Relaxed structures: R-3m PdCoO2(01-12) on Pnnm OsAs2(001)

2 cells of PdCoO2(01-12) on 1 of OsAs2(001), with [2-1-10] along [100]; the film is strained by +1.0% and −4.0% in the plane and +1.2% along its normal. The learned potential PET-MAD placed the film on the substrate, for up to three pairs of terminations. DFT then relaxed up to 6 Å on each side of the interface, with the rest of the substrate held and the rest of the film rigid, and the same atoms of each slab alone.

The interface (30 As, 10 Co, 20 O, 15 Os and 10 Pd atoms), relaxed in r2SCAN+rVV10:
85
Lattice="5.4111 0 0 0 6.1967 0 0 0 48" pbc="T T F"
As 0.907 2.188 7.229
As 4.51 3.999 7.243
Os 0.001 0 7.389
As 3.626 0.836 8.685
Os 2.705 3.098 8.742
As 1.788 5.362 8.68
Os 5.41 0 10.267
As 0.922 2.268 10.254
As 4.488 3.93 10.257
As 3.64 0.826 11.77
Os 2.706 3.098 11.765
As 1.774 5.372 11.77
Os 0 0 13.298
As 0.923 2.269 13.298
As 4.488 3.927 13.298
As 3.629 0.829 14.812
Os 2.706 3.098 14.812
As 1.782 5.368 14.812
Os 0 0 16.326
As 0.923 2.269 16.326
As 4.488 3.927 16.326
As 3.629 0.829 17.84
Os 2.706 3.098 17.84
As 1.782 5.368 17.84
Os 0 0 19.353
As 0.923 2.269 19.353
As 4.488 3.927 19.353
As 3.629 0.829 20.867
Os 2.706 3.098 20.867
As 1.782 5.368 20.867
Os 0 0 22.381
As 0.923 2.269 22.381
As 4.488 3.927 22.381
As 3.634 0.818 23.914
Os 2.708 3.093 23.901
As 1.788 5.366 23.906
As 0.918 2.255 25.389
As 4.492 3.922 25.401
Os 0.012 6.19 25.399
Os 2.699 3.077 26.9
As 3.672 0.808 27
As 1.803 5.36 26.974
As 0.962 2.253 28.422
As 4.439 3.862 28.411
Os 0.057 6.183 28.391
O 3.075 5.661 30.128
O 0.4 5.566 30.235
Co 4.416 0.524 30.711
Co 1.723 0.554 30.69
Pd 3.124 3.726 30.661
Pd 0.432 3.61 30.77
O 3.099 1.749 31.206
O 0.368 1.696 31.292
O 1.766 0.062 32.527
O 4.455 0.056 32.587
Co 0.4 1.224 33.099
Co 3.109 1.241 33.073
Pd 1.765 4.33 33.082
Pd 4.459 4.339 33.124
O 1.756 2.409 33.633
O 4.462 2.404 33.643
O 0.407 0.741 34.93
O 3.107 0.743 34.913
Co 1.756 1.918 35.467
Co 4.462 1.918 35.467
Pd 0.404 5.015 35.465
Pd 3.109 5.015 35.465
O 0.404 3.092 36.018
O 3.11 3.092 36.018
O 1.757 1.438 37.296
O 4.463 1.438 37.296
Pd 1.757 5.714 37.823
Pd 4.463 5.714 37.823
Co 0.403 2.607 37.854
Co 3.109 2.607 37.854
O 1.757 3.784 38.376
O 4.463 3.784 38.376
O 0.404 2.162 39.719
O 3.11 2.162 39.719
Pd 0.405 0.183 40.164
Pd 3.111 0.183 40.164
Co 1.756 3.419 40.181
Co 4.462 3.419 40.181
O 0.403 4.49 40.744
O 3.109 4.49 40.744

The strained slab of R-3m PdCoO2(01-12) alone (10 Co, 20 O and 10 Pd atoms), relaxed in r2SCAN+rVV10:
40
Lattice="5.4111 0 0 0 6.1967 0 0 0 24" pbc="T T F"
O 0.428 5.548 6.743
O 3.134 5.548 6.743
Co 1.781 0.429 7.294
Co 4.487 0.429 7.294
Pd 0.428 3.657 7.305
Pd 3.134 3.657 7.305
O 0.428 1.682 7.772
O 3.134 1.682 7.772
O 1.781 0.05 9.102
O 4.487 0.05 9.102
Co 0.428 1.231 9.616
Co 3.134 1.231 9.616
Pd 1.781 4.323 9.633
Pd 4.487 4.323 9.633
O 1.781 2.406 10.166
O 4.487 2.406 10.166
O 0.428 0.749 11.458
O 3.133 0.749 11.458
Co 1.781 1.923 12.002
Co 4.486 1.923 12.002
Pd 0.428 5.02 12
Pd 3.134 5.02 12
O 0.429 3.097 12.552
O 3.134 3.097 12.552
O 1.782 1.443 13.83
O 4.487 1.443 13.83
Co 0.428 2.612 14.388
Co 3.133 2.612 14.388
Pd 1.782 5.719 14.358
Pd 4.487 5.719 14.358
O 1.781 3.789 14.91
O 4.487 3.789 14.91
O 0.428 2.167 16.253
O 3.134 2.167 16.253
Pd 0.429 0.188 16.699
Pd 3.135 0.188 16.699
Co 1.78 3.424 16.715
Co 4.486 3.424 16.715
O 0.428 4.495 17.279
O 3.133 4.495 17.279
